Relaxed structures from a DFT study of interstitial F in amorphous In-Ga-Zn oxide (In:Ga:Zn = 2:1:2)

They can include metastable forms and reference structures, such as a clean host or a free molecule. Learned potentials proposed many of the starting structures, and made any amorphous part.

A periodic cell (FGa14In28O91Zn28, charge -1), relaxed in r2SCAN:
162
Lattice="12.817 0 0 0 12.817 0 0 0 12.817" pbc="T T T"
Zn 6.215 0.74 0.003
Ga 3.196 7.499 0.088
Zn 8.405 7.943 0.058
O 2.231 9.022 0.129
Ga 0.665 12.737 0.116
In 3.495 1.749 0.184
O 2.196 5.923 0.155
O 5.903 8.992 0.366
Zn 10.668 10.867 0.525
O 7.003 11.825 0.613
O 8.867 9.683 0.716
O 7.671 6.266 0.775
O 2.315 3.309 0.945
O 11.885 12.418 0.874
O 11.957 9.423 1.007
O 2.122 0.435 1.134
O 12.212 2.735 1.227
Zn 11.018 7.753 1.25
O 4.084 11.081 1.249
O 9.145 1.372 1.397
O 5.23 1.79 1.385
Zn 11.056 4.35 1.437
Zn 5.898 7.287 1.379
Ga 5.825 10.53 1.375
O 12.065 6.048 1.491
Zn 11.123 1.116 1.689
Zn 3.002 5.066 1.748
O 3.973 7.14 1.766
Zn 8.261 12.399 1.988
Ga 1.019 2.936 2.127
Ga 2.889 11.993 2.281
Zn 0.135 9.652 2.602
O 9.77 11.22 2.563
Ga 5.588 2.995 2.691
O 9.69 7.846 2.653
Ga 8.856 9.566 2.701
O 7.015 10.128 2.739
O 7.285 3.703 2.818
O 4.487 4.483 2.777
In 8.181 5.69 2.793
O 1.31 11.21 2.802
O 9.895 4.198 2.965
O 1.223 8.147 3.038
O 1.315 4.629 3.091
In 0.306 6.404 3.298
O 6.479 7.043 3.275
Zn 3.131 8.27 3.261
In 8.764 2.261 3.376
O 7.699 0.403 3.641
O 10.688 1.169 3.602
O 1.289 1.968 3.677
O 4.281 9.644 3.932
O 3.449 12.585 3.891
In 4.945 5.859 4.245
In 10.668 11.946 4.298
O 5.341 2.297 4.396
In 6.301 9.085 4.356
O 12.102 10.276 4.374
Ga 0.779 11.511 4.518
Zn 12.308 1.68 4.56
Zn 10.168 7.661 4.579
In 3.392 1.661 4.736
O 8.702 9.226 4.679
O 8.937 6.091 4.767
O 11.747 6.103 4.79
O 3.32 6.943 4.762
Zn 1.13 3.807 4.871
In 10.296 4.462 5.048
Ga 7.428 12.301 5.208
O 12.479 12.752 5.29
O 8.729 2.947 5.445
In 3.855 11.101 5.417
O 12.139 3.35 5.464
O 6.138 10.994 5.54
Zn 6.663 3.154 5.588
O 6.305 5.142 5.61
O 2.683 3.299 5.771
O 9.192 11.893 5.765
Zn 7.578 6.702 5.928
O 1.732 10.755 5.857
O 6.202 8.034 6.117
O 10.975 8.243 6.303
O 3.796 0.307 6.416
O 7.199 0.784 6.511
O 0.978 7.66 6.547
In 0.038 9.521 6.502
In 9.582 9.899 6.551
In 3.081 7.579 6.744
In 12.13 6.434 6.9
O 3.849 9.619 7.091
In 8.964 1.59 7.208
O 10.987 1.616 7.232
O 10.669 4.773 7.18
O 11.376 10.858 7.246
O 5.864 3.104 7.401
O 3.87 5.762 7.41
Zn 11.965 12.738 7.37
In 5.418 1.034 7.544
Ga 11.915 3.219 7.482
O 0.577 4.501 7.537
In 5.958 9.673 7.468
In 2.671 4.071 7.706
In 5.887 5.204 7.711
Zn 2.481 0.685 7.785
O 7.838 6.226 7.859
O 8.05 9.903 7.956
O 0.663 0.803 8.177
O 5.708 11.697 8.299
O 3.396 2.295 8.512
In 9.227 4.838 8.679
O 8.511 2.959 8.751
O 0.636 9.675 8.769
In 2.775 10.002 8.928
O 2.783 7.85 8.958
Zn 7.589 11.518 9.037
O 12.292 6.493 9.063
O 6.044 8.271 9.073
O 10.2 8.664 9.116
O 8.799 0.201 9.198
In 8.168 8.007 9.216
Zn 11.482 10.212 9.198
O 2.793 12.106 9.239
O 11.868 3.454 9.403
Ga 0.313 4.86 9.543
Zn 0.944 7.799 9.518
O 5.829 1.25 9.62
O 2.197 4.971 9.721
O 5.325 5.021 9.687
O 11.621 12.129 9.7
Zn 3.82 6.344 9.827
In 4.801 3.046 9.89
Zn 7.704 1.723 9.99
In 0.84 12.609 10.022
In 4.866 12.135 10.216
O 9.227 6.111 10.267
Ga 10.119 12.738 10.524
In 11.001 7.506 10.611
O 4.013 10.195 10.693
O 6.732 11.092 10.774
In 5.638 8.851 11.044
O 7.844 8.754 11.205
F 11.51 9.742 11.208
O 10.325 1.531 11.429
O 0.194 7.618 11.357
In 11.988 2.76 11.475
O 0.208 4.555 11.506
O 4.353 7.23 11.507
O 0.627 1.234 11.571
O 3.76 3.206 11.589
Zn 2.274 4.365 11.717
O 1.232 11.34 11.815
O 9.521 11.628 11.844
O 7.43 1.958 11.872
O 4.49 0.209 12.005
Ga 7.985 10.636 12.078
Zn 9.007 5.519 12.157
Zn 0.436 9.396 12.299
Zn 3.096 10.663 12.379
O 10.197 7.086 12.473
Ga 9.049 2.252 12.608
O 9.916 3.9 12.656
Zn 0.288 6.18 12.66

A periodic cell (FGa14In28O91Zn28, charge -1), relaxed in HSE06:
162
Lattice="12.817 0 0 0 12.817 0 0 0 12.817" pbc="T T T"
Zn 6.229 0.753 -0.001
O 2.199 5.906 0.142
Ga 3.203 7.477 0.08
Zn 8.395 7.953 0.057
O 2.233 8.991 0.107
Ga 0.676 12.724 0.113
In 3.503 1.741 0.203
O 5.894 8.996 0.367
Zn 10.674 10.871 0.549
O 7.004 11.832 0.626
O 8.854 9.689 0.721
O 7.664 6.274 0.792
O 11.903 12.422 0.883
O 2.328 3.289 0.976
O 11.961 9.416 1.013
O 2.137 0.415 1.124
O 12.216 2.744 1.25
Zn 10.999 7.753 1.23
O 4.089 11.088 1.257
O 9.149 1.388 1.398
O 5.242 1.814 1.373
Zn 11.042 4.341 1.425
Zn 5.892 7.288 1.386
Ga 5.831 10.534 1.37
O 12.056 6.048 1.472
Zn 11.13 1.125 1.68
Zn 3 5.053 1.749
O 3.964 7.138 1.764
Zn 8.267 12.41 1.999
Ga 1.015 2.947 2.14
Ga 2.893 11.99 2.295
O 9.695 7.859 2.649
Zn 0.145 9.644 2.609
O 9.766 11.216 2.563
Ga 5.585 3.004 2.688
Ga 8.851 9.564 2.708
O 7.007 10.117 2.741
O 4.507 4.505 2.771
In 8.163 5.681 2.797
O 1.319 11.202 2.808
O 7.282 3.699 2.862
O 9.885 4.206 2.969
O 1.306 4.643 3.095
O 1.208 8.123 3.056
In 0.271 6.394 3.274
O 6.475 7.047 3.283
Zn 3.119 8.263 3.277
In 8.78 2.262 3.376
O 10.686 1.158 3.596
O 7.71 0.416 3.654
O 1.278 1.984 3.688
O 4.268 9.652 3.949
O 3.407 12.588 3.92
In 4.943 5.878 4.229
In 10.685 11.94 4.279
O 5.317 2.294 4.378
In 6.283 9.105 4.358
O 12.11 10.282 4.376
Ga 0.786 11.508 4.52
Zn 12.298 1.679 4.558
Zn 10.148 7.663 4.579
O 8.706 9.218 4.679
In 3.394 1.657 4.769
O 8.92 6.09 4.763
O 11.747 6.106 4.792
O 3.346 6.961 4.793
Zn 1.124 3.8 4.867
In 10.29 4.481 5.039
Ga 7.458 12.291 5.208
O 12.48 12.747 5.278
O 8.735 2.959 5.437
In 3.853 11.104 5.429
Zn 6.661 3.179 5.532
O 12.117 3.358 5.456
O 6.139 11.011 5.536
O 6.271 5.156 5.609
O 9.216 11.848 5.722
O 2.665 3.285 5.784
Zn 7.551 6.701 5.929
O 1.732 10.748 5.856
O 6.216 8.073 6.112
O 10.984 8.248 6.302
O 3.822 0.31 6.437
O 7.263 0.735 6.548
In 0.046 9.532 6.51
In 9.591 9.894 6.539
O 0.98 7.678 6.582
In 3.082 7.588 6.761
In 12.13 6.449 6.891
O 3.859 9.625 7.103
In 8.97 1.647 7.208
O 10.987 1.63 7.231
O 10.652 4.79 7.178
O 11.38 10.846 7.25
O 5.893 3.069 7.343
O 3.863 5.767 7.43
Zn 11.967 12.741 7.357
In 5.469 1.013 7.527
Ga 11.898 3.249 7.457
O 0.566 4.526 7.511
In 5.971 9.688 7.467
In 2.649 4.092 7.697
In 5.866 5.147 7.7
Zn 2.517 0.691 7.836
O 7.789 6.222 7.863
O 8.066 9.91 7.945
O 0.685 0.723 8.189
O 5.723 11.695 8.311
O 3.37 2.339 8.511
In 9.192 4.869 8.652
O 8.521 2.984 8.754
O 0.659 9.697 8.784
In 2.799 10 8.938
O 2.786 7.86 8.962
Zn 7.609 11.524 9.037
O 12.286 6.493 9.051
O 6.058 8.31 9.079
O 10.187 8.651 9.125
O 8.807 0.215 9.226
In 8.161 8.025 9.22
Zn 11.476 10.21 9.198
O 2.818 12.091 9.269
O 11.911 3.436 9.373
Ga 0.309 4.869 9.527
Zn 0.935 7.812 9.504
O 5.819 1.264 9.598
O 2.18 4.979 9.713
O 5.307 4.968 9.667
O 11.612 12.12 9.722
Zn 3.825 6.335 9.815
In 4.757 3.015 9.907
Zn 7.699 1.73 9.983
In 0.839 12.55 10.021
O 9.216 6.114 10.249
In 4.887 12.13 10.225
Ga 10.12 12.744 10.544
In 10.991 7.495 10.602
O 4.035 10.195 10.703
O 6.753 11.115 10.783
In 5.641 8.847 11.051
O 7.829 8.761 11.205
F 11.514 9.728 11.198
O 0.173 7.598 11.345
O 10.345 1.544 11.441
In 12.025 2.719 11.405
O 0.196 4.527 11.491
O 4.364 7.223 11.5
O 0.63 1.197 11.551
O 3.723 3.179 11.593
Zn 2.259 4.357 11.703
O 1.235 11.324 11.82
O 7.448 1.963 11.866
O 9.529 11.635 11.863
O 4.513 0.242 11.987
Zn 8.985 5.526 12.145
Ga 7.991 10.649 12.088
Zn 0.43 9.374 12.3
Zn 3.096 10.636 12.388
O 10.175 7.093 12.452
Ga 9.057 2.266 12.609
Zn 0.291 6.159 12.644
O 9.874 3.92 12.674
